Relaxed structures: R-3 ZnPdF6(0001) on R-3c IrF3(0001)

2 cells of ZnPdF6(0001) on 2 of IrF3(0001), with [11-20] along [1-210]; the film is strained by +0.5% and +0.5% in the plane and −0.3% along its normal. The learned potential PET-MAD placed the film on the substrate, for up to three pairs of terminations. DFT then relaxed up to 6 Å on each side of the interface, with the rest of the substrate held and the rest of the film rigid, and the same atoms of each slab alone.

The interface (96 F, 16 Ir, 8 Pd and 8 Zn atoms), relaxed in r2SCAN+rVV10:
128
Lattice="4.8882 0 0 0 8.4665 0 0 0 48" pbc="T T F"
F 0.985 0.244 6.571
F 1.839 3.008 6.7
Ir 0.125 2.086 6.828
F 3.359 0.984 6.939
F 4.171 3.898 7.019
F 1.792 5.57 7.019
F 3.893 6.98 7.204
Ir 2.514 4.221 8.125
Ir 4.641 8.421 8.129
F 0.835 4.272 9.248
F 3.284 2.744 9.32
F 0.78 7.122 9.267
F 0.733 1.344 9.435
F 3.208 5.597 9.406
F 3.212 8.319 9.491
Ir 2.426 1.391 10.523
Ir 0.009 5.655 10.476
F 1.579 0 11.654
F 4.099 1.367 11.654
F 1.655 2.866 11.654
F 4.023 4.233 11.654
F 1.655 5.601 11.654
F 4.099 7.099 11.654
Ir 0 2.822 12.788
Ir 2.444 7.056 12.788
F 3.234 0.044 13.922
F 0.865 1.411 13.922
F 3.234 2.778 13.922
F 0.789 4.277 13.922
F 3.309 5.644 13.922
F 0.789 7.012 13.922
Ir 0 0 15.055
Ir 2.444 4.233 15.055
F 4.099 1.455 16.189
F 1.579 2.822 16.189
F 4.099 4.19 16.189
F 1.655 5.688 16.189
F 4.023 7.056 16.189
F 1.655 8.423 16.189
Ir 2.444 1.411 17.323
Ir 0 5.644 17.323
F 0.797 1.369 18.465
F 3.234 2.863 18.458
F 0.86 4.238 18.464
F 3.239 5.613 18.467
F 0.796 7.084 18.475
F 3.297 8.465 18.466
Ir 4.885 2.823 19.603
Ir 2.448 7.054 19.624
F 4.033 1.415 20.74
F 4.088 4.264 20.736
F 1.65 0.027 20.771
F 1.632 2.778 20.751
F 1.607 5.643 20.774
F 4.096 7.037 20.766
Ir 0.003 0.008 21.913
Ir 2.445 4.221 21.907
F 3.267 2.788 23.045
F 0.824 1.429 23.068
F 0.86 4.235 23.065
F 3.264 5.586 23.055
F 0.783 7.097 23.077
F 3.243 8.461 23.054
Ir 2.453 1.404 24.227
Zn 0.003 5.642 24.213
F 4.093 1.376 25.315
F 1.614 0.02 25.359
F 1.68 2.819 25.35
F 4.148 4.167 25.355
F 1.626 5.734 25.384
F 3.998 7.044 25.358
Pd 0.009 2.814 26.503
Pd 2.448 7.07 26.504
F 0.761 1.441 27.622
F 3.305 2.861 27.627
F 0.835 4.174 27.629
F 3.205 5.695 27.619
F 0.884 7.106 27.624
F 3.269 8.417 27.611
Zn 0.001 0.005 28.799
Zn 2.45 4.239 28.79
F 1.642 0.073 29.937
F 4.008 1.386 29.939
F 1.687 2.788 29.94
F 4.087 4.306 29.937
F 1.563 5.619 29.939
F 4.131 7.022 29.94
Pd 2.444 1.416 31.055
Pd 0 5.649 31.055
F 3.201 0.045 32.17
F 0.879 1.443 32.17
F 3.246 2.759 32.174
F 0.757 4.278 32.17
F 3.324 5.676 32.17
F 0.802 6.992 32.174
Zn 0.003 2.825 33.323
Zn 2.447 7.058 33.323
F 4.131 1.377 34.476
F 1.642 2.895 34.474
F 4.008 4.208 34.475
F 1.687 5.611 34.476
F 4.087 7.128 34.474
F 1.563 8.441 34.475
Pd 0 0.005 35.591
Pd 2.444 4.238 35.591
F 3.324 0.032 36.706
F 0.802 1.347 36.71
F 3.201 2.867 36.706
F 0.879 4.265 36.706
F 3.246 5.581 36.71
F 0.757 7.101 36.706
Zn 2.451 1.393 37.81
Zn 4.876 5.675 37.841
F 1.656 0.009 38.973
F 4.099 1.422 38.951
F 4.023 7.032 38.978
F 1.616 2.811 39.11
F 4.051 4.172 39.128
F 1.62 5.646 39.123
Pd 4.874 2.657 40.19
Pd 2.451 7.197 40.166
Zn 2.443 4.303 40.452
F 3.248 0.039 41.176
F 0.742 1.342 41.233
F 3.318 2.729 41.278
F 3.216 5.849 41.31
F 0.948 7.175 41.252
F 0.75 3.973 41.365

The strained slab of R-3 ZnPdF6(0001) alone (48 F, 8 Pd and 8 Zn atoms), relaxed in r2SCAN+rVV10:
64
Lattice="4.8882 0 0 0 8.4665 0 0 0 30.24" pbc="T T F"
F 4.114 4.011 7.137
F 1.7 5.92 7.083
F 1.702 0.081 7.242
F 1.497 2.686 7.199
F 4.025 7.164 7.192
F 4.102 1.335 7.301
Zn 0.001 5.564 7.956
Pd 4.886 2.671 8.292
Pd 2.462 7.224 8.269
F 0.823 4.238 9.315
F 3.289 5.709 9.318
F 0.837 7.067 9.342
F 0.808 1.406 9.488
F 3.312 2.821 9.482
F 3.228 8.456 9.511
Zn 0.001 0.021 10.609
Zn 2.464 4.201 10.56
F 1.649 0.065 11.735
F 4.014 1.378 11.736
F 1.694 2.78 11.737
F 4.093 4.298 11.735
F 1.57 5.612 11.736
F 4.138 7.014 11.737
Pd 2.45 1.408 12.852
Pd 0.006 5.641 12.852
F 3.207 0.037 13.967
F 0.886 1.435 13.967
F 3.252 2.751 13.971
F 0.763 4.271 13.967
F 3.33 5.668 13.967
F 0.808 6.984 13.971
Zn 0.009 2.817 15.12
Zn 2.453 7.051 15.12
F 4.138 1.369 16.274
F 1.649 2.887 16.271
F 4.014 4.2 16.273
F 1.694 5.603 16.274
F 4.093 7.12 16.271
F 1.57 8.434 16.273
Pd 2.45 4.23 17.388
Pd 0.006 8.464 17.388
F 3.33 0.024 18.503
F 0.808 1.34 18.507
F 3.207 2.86 18.504
F 0.886 4.257 18.503
F 3.252 5.573 18.507
F 0.763 7.093 18.504
Zn 2.458 1.385 19.608
Zn 4.882 5.668 19.639
F 4.106 1.414 20.748
F 1.662 0.002 20.77
F 4.029 7.024 20.776
F 1.622 2.803 20.907
F 4.057 4.164 20.925
F 1.626 5.638 20.92
Pd 4.88 2.649 21.987
Pd 2.457 7.189 21.963
Zn 2.449 4.295 22.249
F 3.255 0.031 22.973
F 0.748 1.335 23.03
F 0.954 7.167 23.05
F 3.324 2.721 23.076
F 3.223 5.841 23.108
F 0.757 3.965 23.163

The interface (96 F, 16 Ir, 8 Pd and 8 Zn atoms), relaxed in r2SCAN+rVV10:
128
Lattice="4.8882 0 0 0 8.4665 0 0 0 48" pbc="T T F"
F 3.887 3.085 6.584
F 3.041 5.854 6.662
Ir 4.754 4.928 6.822
F 1.517 3.816 6.947
F 0.719 6.734 7.003
F 3.094 8.405 7
F 0.977 1.347 7.186
Ir 0.244 2.783 8.131
Ir 2.38 7.048 8.107
F 4.062 7.103 9.235
F 4.108 1.48 9.261
F 1.608 5.569 9.312
F 4.16 4.165 9.436
F 1.685 8.415 9.396
F 1.693 2.677 9.475
Ir 4.886 0.01 10.466
Ir 2.465 4.212 10.512
F 0.789 1.455 11.641
F 3.309 2.822 11.641
F 0.789 4.19 11.641
F 3.234 5.688 11.641
F 0.865 7.056 11.641
F 3.234 8.423 11.641
Ir 2.444 1.411 12.775
Ir 0 5.644 12.775
F 1.579 0 13.908
F 4.099 1.367 13.908
F 1.655 2.866 13.908
F 4.023 4.233 13.908
F 1.655 5.601 13.908
F 4.099 7.099 13.908
Ir 0 2.822 15.042
Ir 2.444 7.056 15.042
F 3.234 0.044 16.176
F 0.865 1.411 16.176
F 3.234 2.778 16.176
F 0.789 4.277 16.176
F 3.309 5.644 16.176
F 0.789 7.012 16.176
Ir 0 0 17.309
Ir 2.444 4.233 17.309
F 1.655 5.686 18.443
F 4.092 1.439 18.461
F 1.593 2.82 18.453
F 4.092 4.192 18.451
F 4.029 7.059 18.451
F 1.649 8.436 18.453
Ir 2.442 1.409 19.611
Ir 0.005 5.645 19.591
F 0.859 4.237 20.726
F 3.259 5.6 20.739
F 0.804 7.085 20.723
F 0.794 1.391 20.753
F 3.241 2.848 20.759
F 3.283 8.466 20.761
Ir 0.001 2.829 21.9
Ir 2.447 7.043 21.895
F 1.651 2.818 23.04
F 1.624 5.61 23.034
F 1.63 8.409 23.043
F 4.109 1.452 23.064
F 4.071 4.252 23.055
F 4.033 7.056 23.053
Ir 2.442 4.226 24.214
Zn 0.003 8.463 24.2
F 0.897 1.398 25.346
F 3.282 2.843 25.346
F 0.802 4.198 25.303
F 3.217 5.641 25.337
F 0.748 6.988 25.34
F 3.268 0.09 25.37
Pd 2.448 1.427 26.49
Pd 4.887 5.636 26.49
F 1.693 0.051 27.606
F 4.013 1.462 27.611
F 1.627 2.773 27.597
F 4.136 4.263 27.608
F 1.593 5.684 27.613
F 4.062 6.997 27.616
Zn 0.007 2.827 28.786
Zn 2.448 7.061 28.777
F 0.766 1.377 29.928
F 3.255 2.895 29.925
F 0.89 4.208 29.927
F 3.21 5.611 29.928
F 0.811 7.128 29.925
F 3.334 8.442 29.927
Pd 0.009 0.005 31.043
Pd 2.453 4.238 31.043
F 1.574 0.032 32.157
F 4.096 1.347 32.161
F 1.696 2.867 32.158
F 4.018 4.265 32.157
F 1.652 5.581 32.161
F 4.141 7.101 32.158
Zn 2.451 1.414 33.311
Zn 0.007 5.647 33.311
F 0.811 1.484 34.461
F 3.334 2.797 34.463
F 0.766 4.199 34.464
F 3.255 5.717 34.461
F 0.89 7.03 34.463
F 3.21 8.433 34.464
Pd 0.009 2.827 35.579
Pd 2.453 7.06 35.579
F 4.141 1.456 36.694
F 1.574 2.854 36.694
F 4.096 4.17 36.698
F 1.696 5.689 36.694
F 4.018 7.087 36.694
F 1.652 8.403 36.698
Zn 0.021 0.031 37.829
Zn 2.446 4.215 37.798
F 0.798 4.244 38.939
F 0.874 1.388 38.966
F 3.241 2.832 38.96
F 3.278 0.002 39.111
F 3.281 5.633 39.097
F 0.847 6.994 39.115
Pd 2.446 1.553 40.153
Pd 0.024 5.479 40.178
Zn 2.454 7.125 40.44
F 3.95 1.531 41.24
F 1.649 2.861 41.164
F 4.156 4.165 41.221
F 1.681 0.204 41.298
F 1.58 5.551 41.266
F 4.147 6.795 41.353
